Relaxed structures: Pnma SrIn2O4(100) on P63/mmc GaSe(0001)

2 cells of SrIn2O4(100) on 6 of GaSe(0001), with [010] along [1-100]; the film is strained by −0.6% and −2.1% in the plane and +1.3% along its normal. The learned potential PET-MAD placed the film on the substrate, for up to three pairs of terminations. DFT then relaxed up to 6 Å on each side of the interface, with the rest of the substrate held and the rest of the film rigid, and the same atoms of each slab alone.

The interface (36 Ga, 32 In, 64 O, 36 Se and 16 Sr atoms), relaxed in r2SCAN+rVV10:
184
Lattice="0 6.5082 0 -11.2725 0 0 0 0 57.6" pbc="T T F"
Se -7.516 2.173 7.278
Se -3.759 2.173 7.278
Se -0.001 2.173 7.278
Se -9.395 5.427 7.278
Se -5.637 5.427 7.278
Se -1.88 5.427 7.278
Ga -9.396 1.087 8.441
Ga -5.638 1.087 8.441
Ga -1.881 1.087 8.441
Ga -7.517 4.341 8.441
Ga -3.76 4.341 8.441
Ga -0.002 4.341 8.441
Ga -9.393 1.084 10.882
Ga -5.635 1.084 10.882
Ga -1.878 1.084 10.882
Ga -7.514 4.339 10.882
Ga -3.756 4.339 10.882
Ga 0.001 4.339 10.882
Se -7.515 2.169 12.043
Se -3.757 2.169 12.043
Se 0 2.169 12.043
Se -9.394 5.423 12.043
Se -5.636 5.423 12.043
Se -1.879 5.423 12.043
Se -9.394 1.085 15.303
Se -5.636 1.085 15.303
Se -1.879 1.085 15.303
Se -7.515 4.339 15.303
Se -3.757 4.339 15.303
Se 0 4.339 15.303
Ga -7.515 2.169 16.462
Ga -3.757 2.169 16.462
Ga 0 2.169 16.462
Ga -9.394 5.423 16.462
Ga -5.636 5.423 16.462
Ga -1.879 5.423 16.462
Ga -7.515 2.169 18.896
Ga -3.757 2.169 18.896
Ga 0 2.169 18.896
Ga -9.394 5.423 18.896
Ga -5.636 5.423 18.896
Ga -1.879 5.423 18.896
Se -9.394 1.085 20.055
Se -5.636 1.085 20.055
Se -1.879 1.085 20.055
Se -7.515 4.339 20.055
Se -3.757 4.339 20.055
Se 0 4.339 20.055
Se -7.515 2.169 23.315
Se -3.757 2.169 23.315
Se 0 2.169 23.315
Se -9.394 5.423 23.315
Se -5.636 5.423 23.315
Se -1.879 5.423 23.315
Ga -3.761 4.346 24.433
Ga -9.396 1.081 24.506
Ga -5.648 1.082 24.457
Ga -1.865 1.089 24.457
Ga -11.265 4.333 24.495
Ga -7.517 4.337 24.492
Ga -3.759 4.397 26.836
Ga -5.721 1.065 26.88
Ga -1.785 1.091 26.875
Ga -11.208 4.277 26.945
Ga -7.552 4.321 26.945
Ga -9.419 1.063 26.967
Se -3.765 2.164 27.888
Se -1.864 5.42 27.995
Se -7.52 2.158 28.119
Se -9.391 5.409 28.149
Se -5.624 5.422 28.069
Se -0.004 2.154 28.169
Sr -3.257 5.758 30.904
Sr -3.242 2.503 30.97
O -1.483 0.867 31.174
O -1.48 4.119 31.183
O -4.963 0.868 31.707
O -4.957 4.124 31.718
O -9.813 2.492 32.352
In -0.609 2.492 32.405
O -9.82 5.747 32.353
In -0.62 5.746 32.399
In -6.264 2.492 32.471
In -6.257 5.748 32.474
O -7.381 0.864 33.061
O -7.381 4.121 33.057
O -2.679 5.748 33.326
O -2.66 2.491 33.367
In -9.425 0.864 33.678
In -9.425 4.121 33.677
O -0.311 0.864 33.933
O -0.31 4.121 33.935
In -3.801 0.864 34.064
In -3.801 4.122 34.06
O -5.243 2.492 34.364
O -5.244 5.747 34.37
O -8.793 2.492 35.193
O -8.793 5.746 35.194
Sr -6.832 0.866 35.627
Sr -6.831 4.12 35.627
Sr -1.028 2.494 35.66
Sr -1.024 5.747 35.661
O -3.105 0.861 36.084
O -3.106 4.119 36.082
O -10.891 0.866 36.914
O -10.891 4.12 36.914
In -9.445 2.489 37.311
O -5.861 2.498 37.314
In -9.445 5.743 37.311
O -5.861 5.752 37.314
In -3.747 2.486 37.426
In -3.747 5.74 37.426
O -8.194 0.863 37.896
O -8.194 4.117 37.896
O -1.817 2.502 38.346
O -1.817 5.756 38.346
In -6.265 0.881 38.818
In -6.265 4.135 38.818
O -4.151 0.866 38.929
In -0.565 0.875 38.932
O -4.151 4.12 38.929
In -0.565 4.129 38.932
O -10.393 2.498 39.328
O -10.393 5.752 39.328
O -6.878 2.51 40.185
O -6.878 5.764 40.185
Sr -8.929 0.87 40.567
Sr -8.929 4.124 40.567
Sr -3.292 2.497 40.655
Sr -3.292 5.751 40.655
O -1.241 0.882 41.036
O -1.241 4.136 41.036
O -4.757 0.87 41.894
O -4.757 4.124 41.894
O -9.787 2.493 42.293
In -6.201 2.502 42.29
O -9.787 5.747 42.293
In -6.201 5.756 42.29
In -0.629 2.506 42.403
In -0.629 5.76 42.403
O -7.454 0.874 42.876
O -7.454 4.128 42.876
O -2.558 2.489 43.325
O -2.558 5.743 43.325
In -9.383 0.856 43.797
In -9.383 4.11 43.797
In -3.81 0.861 43.912
O -0.224 0.872 43.907
In -3.81 4.115 43.912
O -0.224 4.126 43.907
O -5.255 2.492 44.307
O -5.255 5.746 44.307
O -8.756 2.488 45.141
O -8.756 5.742 45.141
Sr -6.664 0.865 45.568
Sr -1.195 2.492 45.602
Sr -6.664 4.119 45.568
Sr -1.195 5.746 45.602
O -3.158 0.864 46.013
O -3.158 4.118 46.013
O -10.878 0.864 46.868
O -10.878 4.118 46.868
In -9.439 2.491 47.166
In -9.439 5.745 47.166
O -5.961 2.492 47.286
O -5.961 5.746 47.286
In -3.793 2.494 47.532
In -3.793 5.748 47.532
O -8.316 0.865 47.895
O -8.316 4.119 47.895
O -1.733 2.489 48.149
O -1.733 5.744 48.149
In -6.242 0.866 48.83
O -4.183 0.866 48.833
In -0.628 0.863 48.777
In -6.242 4.12 48.83
O -4.183 4.12 48.833
In -0.628 4.117 48.777
O -10.618 2.494 49.578
O -10.618 5.749 49.578
O -7.146 2.495 50.031
O -7.146 5.75 50.031
Sr -8.863 0.868 50.308
Sr -8.863 4.122 50.308

The strained slab of Pnma SrIn2O4(100) alone (32 In, 64 O and 16 Sr atoms), relaxed in r2SCAN+rVV10:
112
Lattice="0 6.5082 0 -11.2725 0 0 0 0 33.6" pbc="T T F"
Sr -3.243 2.489 7.107
Sr -3.243 5.743 7.107
O -1.516 0.862 7.374
O -1.516 4.116 7.374
O -4.982 0.862 7.841
O -4.981 4.116 7.843
O -9.83 2.49 8.568
In -6.27 2.49 8.646
In -0.624 2.49 8.591
O -9.83 5.744 8.568
In -6.27 5.744 8.646
In -0.624 5.744 8.591
O -7.384 0.863 9.252
O -7.384 4.117 9.252
O -2.694 2.489 9.504
O -2.694 5.744 9.504
In -9.435 0.863 9.878
In -9.435 4.117 9.878
O -0.333 0.863 10.129
O -0.333 4.117 10.129
In -3.805 0.862 10.247
In -3.805 4.117 10.246
O -5.248 2.49 10.541
O -5.248 5.744 10.541
O -8.797 2.49 11.388
O -8.797 5.745 11.388
Sr -6.834 0.864 11.814
Sr -6.834 4.118 11.814
Sr -1.03 2.492 11.854
Sr -1.03 5.746 11.854
O -3.112 0.861 12.266
O -3.112 4.115 12.266
O -10.895 0.864 13.104
O -10.895 4.118 13.104
In -9.45 2.487 13.501
O -5.865 2.496 13.504
In -9.45 5.742 13.501
O -5.865 5.75 13.504
In -3.751 2.485 13.616
In -3.751 5.739 13.616
O -8.198 0.861 14.086
O -8.198 4.115 14.086
O -1.821 2.5 14.536
O -1.821 5.754 14.536
In -6.269 0.88 15.008
In -6.269 4.134 15.008
O -4.155 0.865 15.119
In -0.569 0.874 15.122
O -4.155 4.119 15.119
In -0.569 4.128 15.122
O -10.397 2.496 15.518
O -10.397 5.75 15.518
O -6.882 2.508 16.375
O -6.882 5.762 16.375
Sr -8.933 0.868 16.757
Sr -3.296 2.495 16.845
Sr -8.933 4.122 16.757
Sr -3.296 5.75 16.845
O -1.245 0.88 17.226
O -1.245 4.134 17.226
O -4.761 0.869 18.084
O -4.761 4.123 18.084
O -9.791 2.491 18.483
In -6.205 2.5 18.48
O -9.791 5.746 18.483
In -6.205 5.754 18.48
In -0.633 2.504 18.593
In -0.633 5.758 18.593
O -7.458 0.872 19.066
O -7.458 4.126 19.066
O -2.562 2.487 19.515
O -2.562 5.742 19.515
In -9.387 0.855 19.987
In -9.387 4.109 19.987
In -3.814 0.859 20.102
O -0.228 0.87 20.097
In -3.814 4.113 20.102
O -0.228 4.124 20.097
O -5.259 2.49 20.497
O -5.259 5.744 20.497
O -8.76 2.486 21.331
O -8.76 5.74 21.331
Sr -6.668 0.864 21.758
Sr -1.199 2.49 21.792
Sr -6.668 4.118 21.758
Sr -1.199 5.744 21.792
O -3.162 0.862 22.203
O -3.162 4.116 22.203
O -10.882 0.863 23.058
O -10.882 4.117 23.058
In -9.443 2.49 23.356
In -9.443 5.744 23.356
O -5.965 2.49 23.475
O -5.965 5.744 23.475
In -3.797 2.492 23.722
In -3.797 5.746 23.722
O -8.32 0.863 24.085
O -8.32 4.117 24.085
O -1.737 2.488 24.339
O -1.737 5.742 24.339
In -6.246 0.865 25.02
O -4.187 0.865 25.022
In -0.632 0.861 24.967
In -6.246 4.119 25.02
O -4.187 4.119 25.022
In -0.632 4.115 24.967
O -10.622 2.493 25.768
O -10.622 5.747 25.768
O -7.15 2.494 26.221
O -7.15 5.748 26.221
Sr -8.867 0.867 26.498
Sr -8.867 4.121 26.498

The interface (36 Ga, 32 In, 64 O, 36 Se and 16 Sr atoms), relaxed in r2SCAN+rVV10:
184
Lattice="0 6.5082 0 -11.2725 0 0 0 0 56" pbc="T T F"
Se -7.516 2.173 6.856
Se -3.759 2.173 6.856
Se -0.001 2.173 6.856
Se -9.395 5.427 6.856
Se -5.637 5.427 6.856
Se -1.88 5.427 6.856
Ga -9.396 1.087 8.02
Ga -5.638 1.087 8.02
Ga -1.881 1.087 8.02
Ga -7.517 4.341 8.02
Ga -3.76 4.341 8.02
Ga -0.002 4.341 8.02
Ga -9.393 1.084 10.46
Ga -5.635 1.084 10.46
Ga -1.878 1.084 10.46
Ga -7.514 4.339 10.46
Ga -3.756 4.339 10.46
Ga 0.001 4.339 10.46
Se -7.515 2.169 11.622
Se -3.757 2.169 11.622
Se 0 2.169 11.622
Se -9.394 5.423 11.622
Se -5.636 5.423 11.622
Se -1.879 5.423 11.622
Se -9.394 1.085 14.881
Se -5.636 1.085 14.881
Se -1.879 1.085 14.881
Se -7.515 4.339 14.881
Se -3.757 4.339 14.881
Se 0 4.339 14.881
Ga -7.515 2.169 16.041
Ga -3.757 2.169 16.041
Ga 0 2.169 16.041
Ga -9.394 5.423 16.041
Ga -5.636 5.423 16.041
Ga -1.879 5.423 16.041
Ga -7.515 2.169 18.474
Ga -3.757 2.169 18.474
Ga 0 2.169 18.474
Ga -9.394 5.423 18.474
Ga -5.636 5.423 18.474
Ga -1.879 5.423 18.474
Se -9.394 1.085 19.633
Se -5.636 1.085 19.633
Se -1.879 1.085 19.633
Se -7.515 4.339 19.633
Se -3.757 4.339 19.633
Se 0 4.339 19.633
Se -7.515 2.169 22.893
Se -3.757 2.169 22.893
Se 0 2.169 22.893
Se -9.394 5.423 22.893
Se -5.636 5.423 22.893
Se -1.879 5.423 22.893
Ga -5.639 1.087 24.045
Ga -7.515 4.342 24.042
Ga -3.766 4.337 24.015
Ga -9.402 1.076 24.067
Ga -1.863 1.096 24.059
Ga -11.263 4.324 24.096
Ga -3.773 4.372 26.418
Ga -5.648 1.05 26.48
Ga -9.544 1.111 26.506
Ga -1.774 1.136 26.498
Ga -7.518 4.373 26.476
Ga -11.255 4.205 26.567
Se -1.889 5.428 27.532
Se -7.553 2.157 27.59
Se -3.762 2.189 27.574
Se -9.388 5.416 27.671
Se -5.625 5.418 27.668
Se -0.018 2.154 27.918
O -0.783 0.157 30.235
O -0.79 3.38 30.215
Sr -2.427 1.755 30.568
Sr -2.394 5.017 30.583
Sr -8.172 0.141 30.709
Sr -8.166 3.396 30.715
O -6.325 1.756 31.036
O -6.34 5.012 31.035
O -9.664 1.767 31.723
O -9.667 5.014 31.733
In -11.184 0.137 32.13
O -3.495 0.131 32.147
In -11.182 3.385 32.132
O -3.494 3.386 32.146
In -5.603 0.131 32.319
In -5.6 3.382 32.318
O -1.136 1.765 32.861
O -1.136 5.01 32.852
O -7.545 0.132 33.258
O -7.542 3.385 33.26
In -3.084 1.759 33.707
In -3.086 5.012 33.707
In -8.798 1.759 33.82
O -5.181 1.758 33.822
In -8.799 5.013 33.818
O -5.184 5.012 33.818
O -10.24 0.134 34.152
O -10.238 3.385 34.155
O -2.482 0.131 35.064
O -2.484 3.388 35.065
Sr -0.429 1.762 35.431
Sr -0.428 5.015 35.43
Sr -6.066 0.133 35.533
Sr -6.066 3.387 35.533
O -8.119 1.751 35.905
O -8.119 5.005 35.905
O -4.604 1.762 36.762
O -4.604 5.016 36.762
O -10.847 0.14 37.162
In -3.158 0.131 37.158
O -10.847 3.394 37.162
In -3.158 3.385 37.158
In -8.732 0.128 37.273
In -8.732 3.383 37.273
O -1.907 1.759 37.744
O -1.907 5.013 37.744
O -6.803 0.144 38.194
O -6.803 3.398 38.194
In -11.25 1.777 38.665
In -11.25 5.032 38.665
O -9.136 1.762 38.776
In -5.55 1.771 38.779
O -9.136 5.016 38.776
In -5.55 5.026 38.779
O -4.106 0.14 39.175
O -4.106 3.394 39.175
O -0.591 0.152 40.032
O -0.591 3.406 40.032
Sr -2.642 1.766 40.415
Sr -2.642 5.02 40.415
Sr -8.277 0.139 40.503
Sr -8.277 3.393 40.503
O -6.226 1.778 40.884
O -6.226 5.032 40.884
O -9.742 1.766 41.741
O -9.742 5.02 41.741
In -11.187 0.144 42.138
O -3.5 0.135 42.141
In -11.187 3.398 42.138
O -3.5 3.389 42.141
In -5.614 0.148 42.251
In -5.614 3.402 42.251
O -1.167 1.77 42.724
O -1.167 5.024 42.724
O -7.543 0.131 43.172
O -7.543 3.385 43.172
In -3.096 1.752 43.645
In -3.096 5.006 43.645
In -8.795 1.757 43.759
O -5.21 1.768 43.754
In -8.795 5.011 43.759
O -5.21 5.022 43.754
O -10.245 0.135 44.107
O -10.245 3.389 44.107
O -2.45 0.13 45.003
O -2.45 3.384 45.003
Sr -0.444 1.763 45.259
Sr -0.444 5.017 45.259
Sr -6.083 0.133 45.469
Sr -6.083 3.388 45.469
O -8.147 1.761 45.89
O -8.147 5.015 45.89
O -4.513 1.758 46.629
O -4.513 5.012 46.629
O -10.835 0.135 46.991
O -10.835 3.389 46.991
In -3.151 0.131 47.163
In -3.151 3.385 47.163
In -8.666 0.135 47.38
In -8.666 3.389 47.38
O -1.838 1.758 47.657
O -1.838 5.012 47.657
O -6.702 0.131 48.043
O -6.702 3.385 48.043
In -11.23 1.764 48.332
In -11.23 5.018 48.332
In -5.444 1.758 48.633
In -5.444 5.012 48.633
O -9.28 1.761 48.748
O -9.28 5.015 48.748
O -4.188 0.132 49.085
O -4.188 3.386 49.085

The strained slab of Pnma SrIn2O4(100) alone (32 In, 64 O and 16 Sr atoms), relaxed in r2SCAN+rVV10:
112
Lattice="0 6.5082 0 -11.2725 0 0 0 0 32" pbc="T T F"
O -0.731 0.11 6.592
O -0.731 3.364 6.592
Sr -2.311 1.737 6.831
Sr -2.311 4.992 6.832
Sr -8.226 0.114 7.081
Sr -8.226 3.368 7.082
O -6.378 1.74 7.308
O -6.378 4.994 7.308
O -9.668 1.74 8.094
O -9.668 4.994 8.094
O -3.499 0.112 8.403
O -3.499 3.366 8.403
In -11.194 0.112 8.493
In -11.194 3.366 8.493
In -5.605 0.112 8.594
In -5.605 3.367 8.593
O -1.145 1.739 9.202
O -1.145 4.993 9.202
O -7.544 0.112 9.566
O -7.544 3.366 9.565
In -3.099 1.74 9.985
In -3.099 4.994 9.985
O -5.193 1.74 10.097
O -5.193 4.994 10.097
In -8.8 1.739 10.155
In -8.8 4.993 10.155
O -10.241 0.112 10.499
O -10.241 3.366 10.499
O -2.517 0.113 11.367
O -2.517 3.367 11.367
Sr -6.058 0.114 11.831
Sr -0.454 1.742 11.75
Sr -6.058 3.368 11.831
Sr -0.454 4.996 11.75
O -8.124 1.732 12.219
O -8.124 4.986 12.219
O -4.608 1.743 13.076
O -4.608 4.997 13.076
O -10.851 0.121 13.475
In -3.163 0.112 13.472
O -10.851 3.375 13.475
In -3.163 3.366 13.472
In -8.737 0.109 13.587
In -8.737 3.363 13.587
O -1.911 1.74 14.057
O -1.911 4.994 14.057
O -6.807 0.124 14.507
O -6.807 3.378 14.507
In -11.255 1.758 14.979
In -11.255 5.012 14.979
O -9.141 1.743 15.09
In -5.555 1.752 15.093
O -9.141 4.997 15.09
In -5.555 5.006 15.093
O -4.11 0.12 15.489
O -4.11 3.374 15.489
O -0.596 0.133 16.346
O -0.596 3.387 16.346
Sr -2.646 1.747 16.728
Sr -2.646 5.001 16.728
Sr -8.282 0.12 16.816
Sr -8.282 3.374 16.816
O -6.231 1.759 17.197
O -6.231 5.013 17.197
O -9.747 1.747 18.055
O -9.747 5.001 18.055
In -11.191 0.124 18.451
O -3.504 0.116 18.454
In -11.191 3.378 18.451
O -3.504 3.37 18.454
In -5.619 0.129 18.564
In -5.619 3.383 18.564
O -1.171 1.751 19.037
O -1.171 5.005 19.037
O -7.548 0.112 19.486
O -7.548 3.366 19.486
In -3.101 1.733 19.958
In -3.101 4.987 19.958
In -8.8 1.738 20.073
O -5.214 1.749 20.068
In -8.8 4.992 20.073
O -5.214 5.003 20.068
O -10.249 0.116 20.42
O -10.249 3.37 20.42
O -2.454 0.111 21.317
O -2.454 3.365 21.317
Sr -0.448 1.743 21.573
Sr -0.448 4.997 21.573
Sr -6.087 0.114 21.783
Sr -6.087 3.368 21.783
O -8.152 1.741 22.203
O -8.152 4.996 22.203
O -4.518 1.739 22.943
O -4.518 4.993 22.943
O -10.839 0.115 23.304
O -10.839 3.369 23.304
In -3.156 0.112 23.477
In -3.156 3.366 23.477
In -8.67 0.115 23.693
In -8.67 3.369 23.693
O -1.843 1.738 23.97
O -1.843 4.992 23.97
O -6.706 0.111 24.356
O -6.706 3.366 24.356
In -11.235 1.744 24.645
In -11.235 4.998 24.645
In -5.448 1.738 24.946
In -5.448 4.992 24.946
O -9.284 1.741 25.062
O -9.284 4.996 25.062
O -4.193 0.113 25.398
O -4.193 3.367 25.398

The interface (36 Ga, 32 In, 64 O, 36 Se and 16 Sr atoms), relaxed in r2SCAN+rVV10:
184
Lattice="0 6.5082 0 -11.2725 0 0 0 0 56" pbc="T T F"
Se -7.516 2.173 7.001
Se -3.759 2.173 7.001
Se -0.001 2.173 7.001
Se -9.395 5.427 7.001
Se -5.637 5.427 7.001
Se -1.88 5.427 7.001
Ga -9.396 1.087 8.164
Ga -5.638 1.087 8.164
Ga -1.881 1.087 8.164
Ga -7.517 4.341 8.164
Ga -3.76 4.341 8.164
Ga -0.002 4.341 8.164
Ga -9.393 1.084 10.605
Ga -5.635 1.084 10.605
Ga -1.878 1.084 10.605
Ga -7.514 4.339 10.605
Ga -3.756 4.339 10.605
Ga 0.001 4.339 10.605
Se -7.515 2.169 11.766
Se -3.757 2.169 11.766
Se 0 2.169 11.766
Se -9.394 5.423 11.766
Se -5.636 5.423 11.766
Se -1.879 5.423 11.766
Se -9.394 1.085 15.026
Se -5.636 1.085 15.026
Se -1.879 1.085 15.026
Se -7.515 4.339 15.026
Se -3.757 4.339 15.026
Se 0 4.339 15.026
Ga -7.515 2.169 16.185
Ga -3.757 2.169 16.185
Ga 0 2.169 16.185
Ga -9.394 5.423 16.185
Ga -5.636 5.423 16.185
Ga -1.879 5.423 16.185
Ga -7.515 2.169 18.619
Ga -3.757 2.169 18.619
Ga 0 2.169 18.619
Ga -9.394 5.423 18.619
Ga -5.636 5.423 18.619
Ga -1.879 5.423 18.619
Se -9.394 1.085 19.778
Se -5.636 1.085 19.778
Se -1.879 1.085 19.778
Se -7.515 4.339 19.778
Se -3.757 4.339 19.778
Se 0 4.339 19.778
Se -7.515 2.169 23.038
Se -3.757 2.169 23.038
Se 0 2.169 23.038
Se -9.394 5.423 23.038
Se -5.636 5.423 23.038
Se -1.879 5.423 23.038
Ga -9.399 1.095 24.202
Ga -5.635 1.092 24.208
Ga -1.872 1.074 24.189
Ga -7.512 4.329 24.166
Ga -3.756 4.342 24.198
Ga -0.009 4.339 24.221
Ga -9.416 1.111 26.634
Ga -1.805 1.109 26.62
Ga -7.492 4.337 26.566
Ga -3.784 4.37 26.639
Ga -5.637 1.043 26.657
Ga -0.006 4.269 26.68
Se -9.363 5.42 27.685
Se -7.512 2.18 27.773
Se -3.704 2.167 27.753
Se -5.674 5.403 27.802
Se -1.9 5.433 27.83
Se -11.268 2.151 27.88
O -10.026 0.5 30.215
O -10.02 3.722 30.204
O -4.983 2.107 30.577
O -4.916 5.362 30.566
In -8.721 2.111 30.672
In -8.757 5.365 30.678
In -2.992 2.11 30.906
In -2.936 5.364 30.902
O -7.492 0.469 31.241
O -7.494 3.752 31.249
O -1.093 2.111 31.573
O -1.071 5.363 31.634
In -5.53 0.477 31.933
In -5.531 3.739 31.932
In -11.066 0.491 32.13
In -11.064 3.729 32.127
O -3.348 0.483 32.248
O -3.349 3.736 32.248
O -9.685 2.111 32.651
O -9.691 5.363 32.651
O -6.07 2.108 33.401
O -6.061 5.364 33.396
Sr -8.123 0.483 33.821
Sr -8.123 3.739 33.822
Sr -2.497 2.111 34.004
Sr -2.496 5.365 34.004
O -0.491 0.483 34.27
O -0.49 3.73 34.27
O -3.963 0.483 35.16
O -3.963 3.737 35.16
O -8.998 2.115 35.526
In -5.413 2.106 35.522
O -8.998 5.369 35.526
In -5.413 5.361 35.522
In -11.113 2.102 35.636
In -11.113 5.356 35.636
O -6.665 0.48 36.108
O -6.665 3.734 36.108
O -1.769 2.119 36.557
O -1.769 5.373 36.557
In -8.595 0.498 37.029
In -8.595 3.752 37.029
O -10.708 0.482 37.139
In -3.021 0.493 37.144
O -10.708 3.736 37.139
In -3.021 3.747 37.144
O -4.466 2.116 37.54
O -4.466 5.37 37.54
O -7.982 2.127 38.397
O -7.982 5.381 38.397
Sr -5.931 0.489 38.779
Sr -5.931 3.743 38.779
Sr -0.295 2.116 38.866
Sr -0.295 5.37 38.866
O -2.346 0.499 39.248
O -2.346 3.753 39.248
O -10.102 0.488 40.105
O -10.102 3.742 40.105
In -8.657 2.119 40.501
O -5.073 2.11 40.505
In -8.657 5.373 40.501
O -5.073 5.364 40.505
In -2.958 2.122 40.616
In -2.958 5.376 40.616
O -7.405 0.491 41.086
O -7.405 3.745 41.086
O -1.029 2.106 41.536
O -1.029 5.361 41.536
In -5.476 0.473 42.008
In -5.476 3.727 42.008
In -11.049 0.479 42.122
O -3.362 0.488 42.119
In -11.049 3.733 42.122
O -3.362 3.742 42.119
O -9.604 2.111 42.518
O -9.604 5.365 42.518
O -6.09 2.098 43.375
O -6.09 5.352 43.375
Sr -8.14 0.484 43.757
Sr -2.503 2.111 43.845
Sr -8.14 3.738 43.757
Sr -2.503 5.365 43.845
O -0.426 0.48 44.215
O -0.426 3.734 44.215
O -3.983 0.481 45.095
O -3.983 3.735 45.095
In -5.418 2.107 45.447
In -5.418 5.362 45.447
O -9.024 2.108 45.487
O -9.024 5.363 45.487
In -11.12 2.106 45.602
In -11.12 5.36 45.602
O -6.676 0.48 46.012
O -6.676 3.734 46.012
O -1.807 2.109 46.373
O -1.807 5.363 46.373
In -8.611 0.481 46.997
In -8.611 3.735 46.997
In -3.021 0.482 47.097
In -3.021 3.736 47.097
O -10.718 0.48 47.186
O -10.718 3.734 47.186
O -4.553 2.107 47.496
O -4.553 5.361 47.496
O -7.829 2.107 48.269
O -7.829 5.362 48.269
Sr -5.995 0.479 48.529
Sr -5.995 3.733 48.529
Sr -0.633 2.11 48.785
Sr -0.633 5.364 48.785
O -2.209 0.483 48.99
O -2.209 3.737 48.99

The strained slab of Pnma SrIn2O4(100) alone (32 In, 64 O and 16 Sr atoms), relaxed in r2SCAN+rVV10:
112
Lattice="0 6.5082 0 -11.2725 0 0 0 0 32" pbc="T T F"
O -10.025 0.481 6.616
O -10.025 3.736 6.616
O -4.926 2.108 6.937
O -4.926 5.362 6.937
In -8.767 2.108 7.057
In -8.767 5.362 7.057
In -2.981 2.108 7.376
In -2.981 5.362 7.376
O -7.504 0.481 7.634
O -7.504 3.735 7.634
O -1.095 2.108 8.023
O -1.095 5.362 8.023
In -5.547 0.481 8.305
In -5.547 3.735 8.305
In -11.06 0.481 8.53
In -11.06 3.735 8.53
O -3.377 0.481 8.703
O -3.377 3.735 8.703
O -9.693 2.108 9.059
O -9.693 5.362 9.059
O -6.067 2.108 9.79
O -6.067 5.362 9.79
Sr -8.123 0.482 10.219
Sr -8.123 3.737 10.219
Sr -2.496 2.11 10.438
Sr -2.496 5.364 10.438
O -0.492 0.479 10.681
O -0.492 3.733 10.681
O -3.966 0.482 11.579
O -3.966 3.737 11.579
O -8.999 2.114 11.933
In -5.413 2.105 11.93
O -8.999 5.368 11.933
In -5.413 5.359 11.93
In -11.114 2.101 12.043
In -11.114 5.355 12.043
O -6.666 0.479 12.516
O -6.666 3.733 12.516
O -1.77 2.118 12.965
O -1.77 5.372 12.965
In -8.595 0.497 13.437
In -8.595 3.751 13.437
O -10.709 0.481 13.547
O -10.709 3.735 13.547
In -3.022 0.492 13.552
In -3.022 3.746 13.552
O -4.466 2.115 13.948
O -4.466 5.369 13.948
O -7.982 2.126 14.804
O -7.982 5.38 14.804
Sr -5.932 0.488 15.187
Sr -5.932 3.742 15.187
Sr -0.295 2.115 15.274
Sr -0.295 5.369 15.274
O -2.346 0.498 15.655
O -2.346 3.752 15.655
O -10.103 0.487 16.512
O -10.103 3.741 16.512
In -8.657 2.118 16.909
O -5.073 2.109 16.912
In -8.657 5.372 16.909
O -5.073 5.363 16.912
In -2.959 2.121 17.024
In -2.959 5.375 17.024
O -7.406 0.49 17.494
O -7.406 3.744 17.494
O -1.029 2.105 17.944
O -1.029 5.359 17.944
In -5.477 0.472 18.416
In -5.477 3.726 18.416
In -11.049 0.478 18.53
O -3.363 0.487 18.527
In -11.049 3.732 18.53
O -3.363 3.741 18.527
O -9.605 2.109 18.926
O -9.605 5.364 18.926
O -6.09 2.097 19.783
O -6.09 5.351 19.783
Sr -8.141 0.483 20.165
Sr -8.141 3.737 20.165
Sr -2.504 2.11 20.253
Sr -2.504 5.364 20.253
O -0.426 0.479 20.623
O -0.426 3.733 20.623
O -3.983 0.48 21.503
O -3.983 3.734 21.503
O -9.025 2.107 21.895
In -5.419 2.107 21.855
O -9.025 5.362 21.895
In -5.419 5.361 21.855
In -11.12 2.105 22.01
In -11.12 5.359 22.01
O -6.676 0.479 22.42
O -6.676 3.733 22.42
O -1.808 2.108 22.781
O -1.808 5.362 22.781
In -8.612 0.48 23.405
In -8.612 3.734 23.405
In -3.021 0.481 23.505
In -3.021 3.735 23.505
O -10.719 0.479 23.594
O -10.719 3.733 23.594
O -4.553 2.106 23.904
O -4.553 5.36 23.904
O -7.83 2.106 24.677
O -7.83 5.361 24.677
Sr -5.996 0.478 24.937
Sr -5.996 3.732 24.937
Sr -0.634 2.109 25.193
Sr -0.634 5.363 25.193
O -2.209 0.482 25.398
O -2.209 3.736 25.398
